Relaxed point defects in CdIn4SeSb4 (Cm)

Each is one defect in a periodic cell, named by the atoms that it adds and removes. Nearby atoms may have rearranged, and its site needn't be the most stable one. Unless it was free, the lattice is the bulk crystal's, which may come from another functional.

Se in place of one In atom (Cd5In19Sb20Se6, charge +1), relaxed in r2SCAN:
50
Lattice="5.5339 0 -9.7404 9.6446 0 9.7184 7.5893 -11.5013 -0.011" pbc="T T T"
Se 6.244 -2.34 -8.253
In 8.912 -2.349 -7.86
Sb 9.778 -9.255 -6.419
Sb 9.634 -4.663 -6.384
In 12.599 -9.216 -5.918
In 4.961 -2.276 -5.902
Sb 13.171 -6.892 -4.462
Sb 5.59 -4.601 -4.455
Sb 5.581 -0.001 -4.391
In 15.947 -6.944 -3.863
In 8.368 -4.57 -3.843
In 8.344 -0.009 -3.792
Sb 8.938 -6.941 -2.447
Sb 16.56 -9.218 -2.309
Sb 8.968 -2.297 -2.288
In 11.685 -11.486 -1.969
In 11.701 -6.91 -2.022
In 11.744 -2.285 -1.914
Sb 12.421 -9.184 -0.538
Sb 4.863 -6.866 -0.523
Sb 12.459 -4.63 -0.531
Sb 4.778 -2.316 -0.536
Sb 20.241 -11.479 -0.419
Cd 7.607 -6.863 0.039
Cd 15.213 -4.641 0.027
Cd 15.137 -9.297 0.12
Cd 7.487 -2.264 0.107
Cd 7.803 -11.485 0.19
Se 8.336 -9.131 1.474
Se 15.859 -6.934 1.464
Se 8.252 -4.565 1.477
Se 8.007 -0.045 1.508
In 18.524 -6.946 1.8
In 10.918 -4.556 1.798
Se 18.756 -11.462 1.87
In 11.006 -9.154 1.869
Sb 11.693 -6.824 3.345
Sb 11.78 -2.221 3.297
Sb 3.944 -0.003 3.367
In 14.501 -6.893 3.805
In 6.907 -4.586 3.828
In 6.722 -0.003 3.756
Sb 15.142 -9.253 5.245
Sb 7.54 -2.242 5.284
In 17.912 -9.262 5.797
In 10.313 -2.243 5.807
Sb 10.988 -4.575 7.273
Sb 10.971 -0.005 7.356
In 13.746 -4.593 7.689
In 13.801 -9.189 7.779

Cd in place of one Se atom (Cd6In20Sb20Se4, charge -2), relaxed in r2SCAN:
50
Lattice="5.5339 0 -9.7404 9.6446 0 9.7184 7.5893 -11.5013 -0.011" pbc="T T T"
Se 6.212 -2.27 -8.229
In 8.884 -2.29 -7.813
Sb 9.672 -4.606 -6.37
In 12.377 -9.202 -5.917
Sb 13.172 -6.933 -4.435
Sb 5.585 -4.598 -4.392
Sb 5.524 -0.008 -4.43
In 8.365 -4.574 -3.839
In 15.823 -11.468 -3.669
Sb 9.029 -11.49 -2.398
Sb 8.92 -6.956 -2.45
Sb 16.515 -9.139 -2.24
Sb 8.932 -2.31 -2.227
In 11.688 -6.954 -1.984
In 11.756 -2.289 -2.032
In 11.785 -11.478 -1.942
In 4.133 -4.537 -1.939
Sb 20.253 -11.48 -0.682
Sb 12.542 -9.172 -0.477
Sb 12.398 -4.609 -0.543
Sb 4.922 -2.275 -0.413
Cd 7.559 -6.985 0.014
Cd 15.146 -4.481 0.001
Cd 7.751 -11.478 0.085
Cd 15.302 -8.959 0.388
Cd 7.687 -2.489 0.351
Cd 15.826 -11.416 1.336
Se 8.276 -9.187 1.506
In 10.907 -0.09 1.467
Se 15.924 -6.598 1.554
Se 8.325 -4.812 1.554
In 10.971 -9.217 1.858
In 18.599 -6.933 1.886
In 11.025 -4.588 1.905
Sb 19.248 -9.345 3.198
Sb 11.738 -6.913 3.331
Sb 11.707 -2.204 3.258
Sb 11.418 -11.494 3.477
In 6.63 -0.104 3.483
In 14.469 -2.335 3.831
In 14.542 -6.923 3.862
In 6.944 -4.604 3.884
Sb 15.163 -9.356 5.126
Sb 7.574 -2.215 5.219
In 17.947 -9.259 5.733
In 10.368 -2.248 5.78
In 10.445 -6.928 5.857
Sb 11.002 -4.548 7.303
In 13.8 -9.215 7.627
Sb 14.454 -6.903 9.178

Cd in place of one Se atom (Cd6In20Sb20Se4, charge -4), relaxed in r2SCAN:
50
Lattice="5.5339 0 -9.7404 9.6446 0 9.7184 7.5893 -11.5013 -0.011" pbc="T T T"
Se 6.27 -2.236 -8.197
Sb 9.697 -4.609 -6.43
In 12.33 -9.203 -5.91
Sb 13.152 -6.906 -4.464
Sb 5.554 -4.572 -4.451
Sb 5.482 -0.007 -4.4
In 8.449 -9.201 -3.948
In 8.36 -4.648 -3.928
In 8.243 -0.023 -3.809
Sb 16.573 -9.175 -2.413
Sb 8.982 -6.915 -2.366
Sb 8.988 -2.382 -2.43
Sb 1.334 -0.001 -2.306
In 19.371 -9.302 -1.972
In 11.755 -6.895 -1.959
In 11.782 -2.198 -1.944
In 4.123 -0.026 -1.88
Sb 12.621 -9.187 -0.473
Sb 12.446 -4.565 -0.489
Sb 4.935 -2.423 -0.515
Sb 19.797 -11.494 -0.243
Cd 7.588 -6.967 0.089
Cd 15.203 -4.496 0.08
Cd 15.005 -0.001 0.064
Cd 7.906 -2.331 0.168
Cd 15.781 -9.179 0.324
Cd 14.16 -11.459 0.831
Se 8.304 -9.232 1.52
Se 15.962 -6.719 1.548
Se 8.318 -4.703 1.531
In 9.465 -0.106 1.459
In 11.021 -9.279 1.882
In 3.451 -2.228 1.9
In 18.658 -7.019 1.985
In 11.022 -4.471 1.952
Sb 11.554 -1.949 3.125
Sb 19.225 -9.505 3.183
Sb 11.727 -6.882 3.284
Sb 11.777 -11.497 3.507
In 14.858 -11.453 3.589
In 14.331 -2.293 3.792
In 14.527 -6.92 3.864
In 6.956 -4.543 3.878
Sb 15.272 -9.21 5.327
Sb 7.637 -2.224 5.326
In 10.455 -2.265 5.743
In 10.417 -6.921 5.801
Sb 10.964 -4.589 7.299
In 13.729 -4.676 7.73
Sb 14.476 -6.955 9.246

Cd in place of one Se atom (Cd6In20Sb20Se4, charge -3, atomic moments summing to 0.5 μB), loosely relaxed in r2SCAN:
50
Lattice="5.5339 0 -9.7404 9.6446 0 9.7184 7.5893 -11.5013 -0.011" pbc="T T T"
Se 6.255 -2.245 -8.211
Sb 9.686 -4.616 -6.419
In 12.329 -9.228 -5.942
Sb 13.162 -6.937 -4.467
Sb 5.572 -4.567 -4.45
Sb 5.447 -0.017 -4.399
In 8.442 -9.219 -3.976
In 8.369 -4.634 -3.906
In 15.768 -11.496 -3.742
Sb 16.585 -9.143 -2.407
Sb 8.983 -6.934 -2.39
Sb 8.981 -2.355 -2.388
In 11.761 -6.908 -1.965
In 4.171 -4.626 -1.957
In 11.675 -11.491 -1.902
In 11.78 -2.209 -1.949
Sb 12.625 -9.2 -0.465
Sb 12.442 -4.573 -0.502
Sb 4.972 -2.31 -0.437
Sb 19.833 -11.477 -0.3
Cd 7.6 -6.983 0.071
Cd 15.199 -4.502 0.054
Cd 15.032 0 0.083
Cd 7.956 -2.383 0.235
Cd 15.75 -9.159 0.295
Cd 14.195 -11.442 0.913
In 9.602 -0.057 1.381
Se 8.315 -9.234 1.511
Se 15.944 -6.721 1.534
Se 8.326 -4.736 1.547
In 11.025 -9.273 1.895
In 18.638 -7.009 1.947
In 11.037 -4.485 1.947
In 3.414 -2.227 1.947
Sb 19.193 -9.5 3.142
Sb 11.563 -1.962 3.112
Sb 11.733 -6.88 3.293
Sb 11.647 -11.494 3.57
In 7.051 -0.049 3.651
In 14.337 -2.301 3.779
In 14.53 -6.918 3.854
In 6.942 -4.58 3.884
Sb 15.278 -9.254 5.242
Sb 7.655 -2.265 5.326
In 10.479 -2.264 5.733
In 10.44 -6.883 5.814
Sb 11.034 -4.552 7.319
Sb 18.538 -11.5 7.393
In 13.855 -9.298 7.703
Sb 14.493 -6.948 9.222

In in place of one Se atom (Cd5In21Sb20Se4, charge -1, atomic moments summing to 1 μB), relaxed in r2SCAN:
50
Lattice="5.5339 0 -9.7404 9.6446 0 9.7184 7.5893 -11.5013 -0.011" pbc="T T T"
Se 6.209 -2.279 -8.222
In 8.882 -2.272 -7.82
Sb 9.659 -4.589 -6.392
In 12.459 -9.186 -5.899
Sb 13.182 -6.903 -4.435
Sb 5.581 -4.602 -4.436
Sb 5.525 -0.018 -4.439
In 8.321 -9.216 -3.9
In 8.364 -4.621 -3.869
In 8.251 -0.02 -3.746
Sb 8.997 -11.496 -2.379
Sb 16.585 -9.169 -2.396
Sb 8.962 -6.931 -2.373
Sb 8.969 -2.346 -2.328
In 11.739 -6.931 -1.967
In 11.76 -2.296 -1.967
In 4.165 -0.003 -1.955
Sb 20.159 -11.495 -0.562
Sb 12.472 -9.215 -0.47
Sb 12.429 -4.613 -0.498
Sb 4.79 -2.34 -0.489
Cd 7.684 -11.49 0.084
Cd 15.25 -8.967 0.061
Cd 7.588 -6.943 0.075
Cd 15.176 -4.537 0.058
Cd 7.529 -2.494 0.086
In 15.77 -11.497 1.253
Se 8.295 -9.195 1.508
Se 15.911 -6.762 1.518
Se 8.283 -4.694 1.522
In 18.505 -11.395 1.691
In 10.972 -9.238 1.914
In 18.598 -6.904 1.878
In 10.975 -4.557 1.897
Sb 19.325 -9.21 3.319
Sb 11.719 -6.887 3.31
Sb 11.667 -2.194 3.275
Sb 3.972 -0.014 3.476
In 6.801 -0.067 3.651
In 14.52 -6.925 3.847
In 14.446 -2.321 3.813
In 6.925 -4.587 3.866
Sb 15.199 -9.287 5.211
Sb 7.591 -2.257 5.291
In 10.434 -6.889 5.828
In 10.385 -2.267 5.813
Sb 10.987 -4.575 7.328
In 13.84 -9.226 7.698
In 13.755 -4.625 7.723
Sb 14.491 -6.917 9.202

In in place of one Se atom (Cd5In21Sb20Se4, charge -3), relaxed in r2SCAN:
50
Lattice="5.5339 0 -9.7404 9.6446 0 9.7184 7.5893 -11.5013 -0.011" pbc="T T T"
Se 6.236 -2.271 -8.216
Sb 9.694 -4.585 -6.461
In 12.458 -9.154 -5.891
Sb 5.555 0 -4.453
Sb 13.181 -6.866 -4.437
Sb 5.585 -4.601 -4.422
In 8.389 -4.631 -3.957
In 8.326 -9.202 -3.87
In 8.302 -0.025 -3.78
Sb 8.939 -6.896 -2.379
Sb 8.952 -2.401 -2.397
Sb 1.43 -0.011 -2.38
Sb 16.517 -9.188 -2.327
In 19.313 -9.238 -1.976
In 11.707 -6.914 -1.975
In 11.742 -2.266 -1.972
In 4.198 -0.003 -1.957
Sb 20.099 -11.497 -0.471
Sb 12.5 -9.178 -0.514
Sb 12.432 -4.593 -0.511
Sb 4.808 -2.381 -0.542
Cd 7.568 -6.939 0.077
Cd 15.181 -4.541 0.077
Cd 7.576 -2.474 0.073
Cd 0.06 -0.007 0.055
Cd 15.261 -9.101 0.249
In 8.15 -0.103 1.17
Se 8.278 -9.204 1.495
Se 15.91 -6.747 1.536
Se 8.297 -4.724 1.517
In 18.372 -11.42 1.795
In 10.976 -9.249 1.854
In 18.595 -6.924 1.894
In 10.985 -4.558 1.891
In 3.396 -2.236 1.883
Sb 11.715 -6.906 3.288
Sb 11.696 -2.215 3.299
Sb 11.644 -11.485 3.439
Sb 19.333 -9.216 3.353
In 14.539 -11.413 3.589
In 14.46 -2.327 3.83
In 14.512 -6.91 3.858
In 6.954 -4.532 3.864
Sb 15.184 -9.225 5.312
Sb 7.573 -2.18 5.288
In 10.438 -6.964 5.814
In 10.36 -2.295 5.814
Sb 10.935 -4.626 7.309
In 13.693 -4.63 7.712
Sb 14.464 -6.91 9.212

In in place of one Se atom (Cd5In21Sb20Se4, charge -2, atomic moments summing to 0.5 μB), relaxed in r2SCAN:
50
Lattice="5.5339 0 -9.7404 9.6446 0 9.7184 7.5893 -11.5013 -0.011" pbc="T T T"
Se 6.224 -2.273 -8.228
In 8.904 -2.265 -7.838
Sb 9.672 -4.593 -6.412
In 12.423 -9.173 -5.911
Sb 13.176 -6.896 -4.44
Sb 5.585 -4.604 -4.416
Sb 5.535 0 -4.448
In 8.32 -9.23 -3.925
In 8.37 -4.605 -3.892
In 15.853 -11.491 -3.745
Sb 8.929 -6.925 -2.409
Sb 1.429 -0.001 -2.381
Sb 16.518 -9.157 -2.314
Sb 8.945 -2.344 -2.326
In 11.779 -11.483 -1.961
In 11.697 -6.922 -1.986
In 11.744 -2.287 -1.992
Sb 20.165 -11.489 -0.581
Sb 12.505 -9.167 -0.508
Sb 12.418 -4.604 -0.521
Sb 4.86 -2.317 -0.481
Cd 15.168 -4.523 0.046
Cd 7.693 -11.495 0.064
Cd 7.571 -6.96 0.053
Cd 7.627 -2.467 0.185
Cd 15.264 -9.046 0.259
In 15.787 -11.49 1.297
Se 8.279 -9.199 1.498
Se 15.904 -6.707 1.526
Se 8.305 -4.746 1.522
In 10.902 -0.019 1.67
In 10.973 -9.229 1.851
In 18.585 -6.921 1.884
In 10.997 -4.578 1.894
Sb 19.292 -9.266 3.276
Sb 11.717 -6.91 3.309
Sb 11.713 -2.236 3.294
Sb 11.538 -11.489 3.449
In 6.776 -0.028 3.636
In 14.518 -6.914 3.845
In 14.478 -2.33 3.826
In 6.942 -4.576 3.86
Sb 15.179 -9.274 5.228
Sb 7.583 -2.235 5.276
In 10.438 -6.928 5.833
In 10.375 -2.276 5.809
Sb 10.982 -4.585 7.319
In 13.785 -9.217 7.701
In 13.752 -4.587 7.746
Sb 14.468 -6.907 9.202

In in place of one Cd atom (Cd9In41Sb40Se10, charge +1), relaxed in r2SCAN:
100
Lattice="-15.1785 0 0.022 2.0553 11.5013 9.7294 -2.0553 11.5013 -9.7294" pbc="T T T"
In -2.085 11.507 -9.697
Se -8.951 11.505 -8.225
In -6.291 11.501 -7.776
Sb -5.567 9.183 -6.358
Sb -5.569 13.82 -6.358
Sb -13.137 11.502 -6.335
In -2.77 9.22 -5.883
In -10.321 11.501 -5.887
In -2.774 13.78 -5.883
Sb -2.016 6.906 -4.462
Sb -2.019 16.093 -4.464
Sb -9.607 9.199 -4.435
Sb -2.011 11.502 -4.43
Sb -9.61 13.804 -4.434
In -6.835 4.611 -3.839
In -14.427 6.915 -3.822
In -6.841 9.204 -3.82
In -14.419 11.502 -3.801
In -6.843 13.8 -3.819
In -14.43 16.092 -3.821
In -6.835 18.395 -3.838
Sb -13.798 4.616 -2.325
Sb -6.215 6.902 -2.338
Sb -13.799 9.2 -2.318
Sb -6.215 11.503 -2.335
Sb -13.802 13.806 -2.32
Sb -6.215 16.104 -2.339
Sb -13.8 18.392 -2.326
In -11.018 4.618 -1.971
In -3.435 6.914 -1.982
In -11.02 9.203 -1.963
In -3.439 11.503 -1.959
In -11.023 13.803 -1.963
In -3.435 16.091 -1.983
In -11.02 18.389 -1.974
Sb -10.328 2.319 -0.483
Sb -2.746 4.616 -0.48
Sb -10.329 6.907 -0.472
Sb -2.74 9.201 -0.481
Sb -10.328 11.503 -0.482
Sb -2.74 13.806 -0.481
Sb -10.329 16.1 -0.475
Sb -2.746 18.39 -0.482
Sb -10.33 20.688 -0.485
Cd -7.585 2.306 0.113
Cd -0.003 4.59 0.091
Cd -7.587 6.904 0.109
Cd 0.002 9.196 0.103
Cd -7.589 11.503 0.11
Cd 0.002 13.811 0.102
Cd -7.587 16.104 0.108
Cd -0.004 18.417 0.09
Cd -7.586 20.701 0.112
Se -14.503 2.248 1.503
Se -6.91 4.606 1.509
Se -14.496 6.888 1.519
Se -6.903 9.205 1.504
Se -14.496 11.506 1.513
Se -6.904 13.807 1.503
Se -14.496 16.124 1.517
Se -6.909 18.406 1.508
Se -14.502 20.763 1.502
In -11.782 2.287 1.906
In -4.236 4.613 1.894
In -11.82 6.9 1.899
In -4.229 9.2 1.89
In -11.82 11.502 1.886
In -4.229 13.805 1.889
In -11.819 16.106 1.896
In -4.235 18.393 1.893
In -11.784 20.718 1.903
Sb -11.101 4.604 3.375
Sb -3.502 6.906 3.364
Sb -11.086 9.21 3.368
Sb -3.509 11.503 3.356
Sb -11.086 13.796 3.366
Sb -3.503 16.099 3.362
Sb -11.099 18.402 3.372
In -8.283 4.594 3.832
In -0.698 6.887 3.814
In -8.276 9.193 3.822
In -0.702 11.5 3.802
In -8.276 13.811 3.822
In -0.699 16.114 3.811
In -8.282 18.41 3.831
Sb -7.554 6.899 5.285
Sb 0.026 9.202 5.257
Sb -7.565 11.502 5.276
Sb 0.024 13.8 5.255
Sb -7.555 16.105 5.286
In -12.391 9.152 5.882
In -4.786 11.503 5.885
In -12.392 13.859 5.88
Sb -11.72 11.505 7.341
Sb -4.168 9.209 7.389
Sb -4.169 13.799 7.388
In -1.382 9.149 7.721
In -1.383 13.859 7.72
In -8.915 11.504 7.782
Sb -0.757 11.504 9.217

Se in place of one Sb atom (Cd10In40Sb39Se11, charge +1), relaxed in r2SCAN:
100
Lattice="-15.1785 0 0.022 2.0553 11.5013 9.7294 -2.0553 11.5013 -9.7294" pbc="T T T"
Cd -2.047 11.501 -9.64
Se -8.966 11.502 -8.229
In -6.289 11.501 -7.864
Sb -5.54 9.226 -6.363
Sb -13.168 11.501 -6.353
Sb -5.542 13.777 -6.364
In -2.73 9.182 -5.915
In -10.354 11.499 -5.916
In -2.731 13.816 -5.914
Sb -2.005 6.886 -4.457
Sb -2.055 11.499 -4.456
Sb -2.006 16.112 -4.456
Sb -9.599 9.224 -4.431
Sb -9.603 13.776 -4.432
In -6.835 4.624 -3.841
In -14.41 6.891 -3.832
In -6.825 9.207 -3.839
In -14.444 11.5 -3.813
In -6.83 13.797 -3.841
In -14.411 16.109 -3.832
In -6.836 18.378 -3.841
Se -6.186 11.501 -2.409
Sb -13.798 4.594 -2.336
Sb -6.194 6.93 -2.317
Sb -13.808 9.196 -2.337
Sb -13.809 13.805 -2.337
Sb -6.196 16.071 -2.317
Sb -13.798 18.406 -2.336
In -11.017 4.589 -1.982
In -3.412 6.879 -1.982
In -11.029 9.185 -1.971
In -3.459 11.5 -1.978
In -11.03 13.816 -1.97
In -3.414 16.122 -1.981
In -11.018 18.412 -1.982
Sb -10.328 2.296 -0.486
Sb -2.736 4.586 -0.476
Sb -10.33 6.89 -0.489
Sb -2.776 9.199 -0.501
Sb -10.307 11.501 -0.527
Sb -2.777 13.802 -0.501
Sb -10.331 16.112 -0.489
Sb -2.737 18.416 -0.476
Sb -10.328 20.705 -0.486
Cd -7.587 2.302 0.096
Cd 0.012 4.602 0.091
Cd -7.596 6.9 0.113
Cd -0.008 9.217 0.08
Cd -7.58 11.502 0.055
Cd -0.008 13.785 0.081
Cd -7.597 16.101 0.114
Cd 0.012 18.399 0.091
Cd -7.587 20.699 0.096
Se -14.489 2.302 1.516
Se -6.899 4.6 1.503
Se -14.494 6.915 1.504
Se -6.883 9.228 1.459
Se -14.464 11.502 1.503
Se -6.884 13.776 1.46
Se -14.494 16.09 1.504
Se -6.898 18.403 1.503
Se -14.488 20.702 1.515
In -11.809 2.303 1.895
In -4.229 4.596 1.902
In -11.811 6.898 1.893
In -4.217 9.202 1.903
In -11.777 11.501 1.885
In -4.218 13.799 1.903
In -11.811 16.104 1.894
In -4.229 18.406 1.903
In -11.809 20.699 1.895
Sb -11.072 4.597 3.368
Sb -3.492 6.895 3.363
Sb -11.079 9.199 3.355
Sb -3.481 11.501 3.362
Sb -11.078 13.802 3.356
Sb -3.491 16.106 3.362
Sb -11.07 18.405 3.368
In -8.258 4.601 3.831
In -0.68 6.908 3.81
In -8.27 9.214 3.797
In -0.668 11.499 3.808
In -8.27 13.784 3.8
In -0.68 16.09 3.81
In -8.256 18.401 3.832
Sb -7.545 6.912 5.269
Sb 0.049 9.202 5.271
Sb -7.54 11.498 5.275
Sb 0.049 13.797 5.271
Sb -7.545 16.088 5.269
In -12.357 9.203 5.893
In -4.772 11.501 5.893
In -12.357 13.796 5.894
Sb -4.153 9.186 7.381
Sb -11.742 11.499 7.392
Sb -4.154 13.816 7.381
In -1.373 9.2 7.74
In -1.374 13.801 7.74
In -8.962 11.5 7.751
Sb -0.681 11.501 9.228

Sb in place of one In atom (Cd10In39Sb41Se10, charge +2), relaxed in r2SCAN:
100
Lattice="-15.1785 0 0.022 2.0553 11.5013 9.7294 -2.0553 11.5013 -9.7294" pbc="T T T"
Cd -2.077 11.503 -9.657
Se -8.986 11.505 -8.21
In -6.296 11.503 -7.846
Sb -5.558 9.211 -6.367
Sb -13.148 11.505 -6.404
Sb -5.558 13.796 -6.367
In -2.747 9.136 -5.943
In -10.285 11.503 -5.859
In -2.747 13.871 -5.944
Sb -9.592 9.18 -4.457
Sb -9.591 13.825 -4.456
Sb -2.04 6.873 -4.449
Sb -2.087 11.503 -4.448
Sb -2.041 16.133 -4.449
In -14.451 6.863 -3.879
Sb -14.457 11.501 -3.851
In -14.452 16.141 -3.878
In -6.834 4.595 -3.834
In -6.82 9.194 -3.831
In -6.819 13.813 -3.83
In -6.834 18.411 -3.834
Sb -6.208 11.503 -2.353
Sb -13.803 4.614 -2.323
Sb -6.233 6.896 -2.338
Sb -13.782 9.183 -2.324
Sb -13.782 13.821 -2.326
Sb -6.232 16.111 -2.338
Sb -13.802 18.39 -2.322
In -11.024 4.591 -1.963
In -3.46 6.881 -1.971
In -10.95 9.233 -1.975
In -10.95 13.772 -1.975
In -3.459 16.126 -1.97
In -11.024 18.415 -1.962
In -3.442 11.503 -1.882
Sb -10.329 2.283 -0.464
Sb -2.752 4.592 -0.488
Sb -10.358 6.907 -0.487
Sb -2.759 9.174 -0.478
Sb -10.312 11.502 -0.451
Sb -2.759 13.832 -0.478
Sb -10.359 16.099 -0.487
Sb -2.751 18.415 -0.488
Sb -10.328 20.724 -0.464
Cd -7.58 2.31 0.109
Cd -0.018 4.623 0.089
Cd -7.598 6.914 0.108
Cd -0.045 9.236 0.137
Cd -7.56 11.503 0.115
Cd -0.044 13.769 0.136
Cd -7.599 16.092 0.108
Cd -0.017 18.385 0.09
Cd -7.58 20.696 0.109
Se -14.517 2.309 1.496
Se -6.909 4.613 1.506
Se -14.495 6.926 1.497
Se -6.907 9.204 1.507
Se -14.482 11.504 1.53
Se -6.907 13.805 1.507
Se -14.495 16.082 1.496
Se -6.909 18.396 1.506
Se -14.517 20.702 1.497
In -11.864 2.372 1.88
In -4.228 4.607 1.89
In -11.825 6.928 1.899
In -4.238 9.2 1.91
In -11.809 11.503 1.928
In -4.237 13.805 1.91
In -11.825 16.08 1.899
In -4.228 18.4 1.89
In -11.862 20.639 1.88
Sb -11.078 4.624 3.361
Sb -3.507 6.898 3.362
Sb -11.084 9.202 3.383
Sb -3.501 11.502 3.358
Sb -11.085 13.804 3.382
Sb -3.507 16.107 3.362
Sb -11.079 18.385 3.359
In -8.268 4.632 3.826
In -0.702 6.933 3.801
In -8.276 9.209 3.831
In -0.698 11.503 3.829
In -8.277 13.797 3.831
In -0.702 16.074 3.8
In -8.269 18.372 3.825
Sb -7.551 6.917 5.299
Sb 0.034 9.207 5.279
Sb -7.549 11.503 5.29
Sb 0.034 13.799 5.278
Sb -7.551 16.088 5.299
In -12.378 9.197 5.906
In -4.78 11.503 5.894
In -12.378 13.806 5.905
Sb -4.166 9.205 7.391
Sb -11.756 11.502 7.396
Sb -4.167 13.801 7.391
In -1.388 9.207 7.746
In -8.98 11.503 7.748
In -1.388 13.8 7.746
Sb -0.706 11.504 9.238

Cd in place of one In atom (Cd11In39Sb40Se10, charge -1), relaxed in r2SCAN:
100
Lattice="-15.1785 0 0.022 2.0553 11.5013 9.7294 -2.0553 11.5013 -9.7294" pbc="T T T"
Cd -2.037 11.5 -9.638
Se -8.913 11.503 -8.277
In -6.282 11.501 -7.861
Sb -5.56 9.208 -6.364
Sb -13.113 11.5 -6.36
Sb -5.561 13.793 -6.362
Cd -10.323 11.5 -5.961
In -2.753 9.202 -5.911
In -2.753 13.795 -5.911
Sb -2.008 6.902 -4.454
Sb -9.619 9.241 -4.467
Sb -9.62 13.76 -4.467
Sb -2.01 16.095 -4.454
Sb -2.019 11.498 -4.446
In -14.415 11.499 -3.864
In -6.833 4.604 -3.842
In -14.41 6.91 -3.831
In -6.877 9.186 -3.837
In -6.878 13.815 -3.836
In -14.411 16.09 -3.831
In -6.834 18.399 -3.841
Sb -6.226 11.501 -2.356
Sb -13.797 4.605 -2.336
Sb -6.204 6.899 -2.34
Sb -13.789 9.21 -2.335
Sb -13.79 13.79 -2.336
Sb -6.206 16.104 -2.341
Sb -13.798 18.396 -2.335
In -11.013 4.593 -1.963
In -3.428 6.896 -1.981
In -10.996 9.188 -1.999
In -3.45 11.501 -1.985
In -10.997 13.814 -1.999
In -3.429 16.106 -1.981
In -11.014 18.409 -1.963
Sb -10.326 2.3 -0.466
Sb -2.74 4.596 -0.492
Sb -10.335 6.9 -0.476
Sb -2.741 9.202 -0.495
Sb -10.337 11.501 -0.494
Sb -2.742 13.8 -0.494
Sb -10.335 16.102 -0.476
Sb -2.742 18.406 -0.493
Sb -10.327 20.701 -0.466
Cd -7.572 2.273 0.105
Cd 0.003 4.6 0.088
Cd -7.588 6.886 0.104
Cd 0.007 9.199 0.082
Cd -7.593 11.501 0.093
Cd 0.007 13.802 0.082
Cd -7.589 16.116 0.104
Cd 0.001 18.4 0.088
Cd -7.574 20.734 0.108
Se -14.504 2.308 1.514
Se -6.903 4.592 1.51
Se -14.49 6.902 1.517
Se -6.902 9.2 1.501
Se -14.491 11.502 1.516
Se -6.902 13.806 1.501
Se -14.49 16.102 1.516
Se -6.904 18.413 1.51
Se -14.505 20.694 1.513
In -11.823 2.266 1.919
In -4.227 4.586 1.888
In -11.808 6.886 1.907
In -4.223 9.197 1.885
In -11.807 11.5 1.889
In -4.224 13.805 1.886
In -11.808 16.115 1.907
In -4.228 18.416 1.887
In -11.824 20.733 1.918
Sb -11.075 4.587 3.367
Sb -3.498 6.894 3.352
Sb -11.087 9.2 3.366
Sb -3.495 11.501 3.353
Sb -11.086 13.801 3.365
Sb -3.497 16.108 3.352
Sb -11.075 18.414 3.367
In -0.689 6.893 3.818
In -8.276 9.203 3.828
In -0.686 11.499 3.817
In -8.275 13.799 3.829
In -0.689 16.105 3.818
In -8.26 4.577 3.861
In -8.26 18.424 3.861
Sb -7.553 6.907 5.285
Sb 0.042 9.196 5.273
Sb -7.546 11.5 5.287
Sb 0.043 13.802 5.272
Sb -7.551 16.094 5.285
In -12.362 9.198 5.903
In -4.771 11.501 5.889
In -12.362 13.802 5.902
Sb -4.156 9.197 7.378
Sb -11.731 11.501 7.393
Sb -4.154 13.806 7.377
In -1.376 9.206 7.747
In -1.375 13.796 7.747
In -8.951 11.501 7.771
Sb -0.664 11.501 9.233
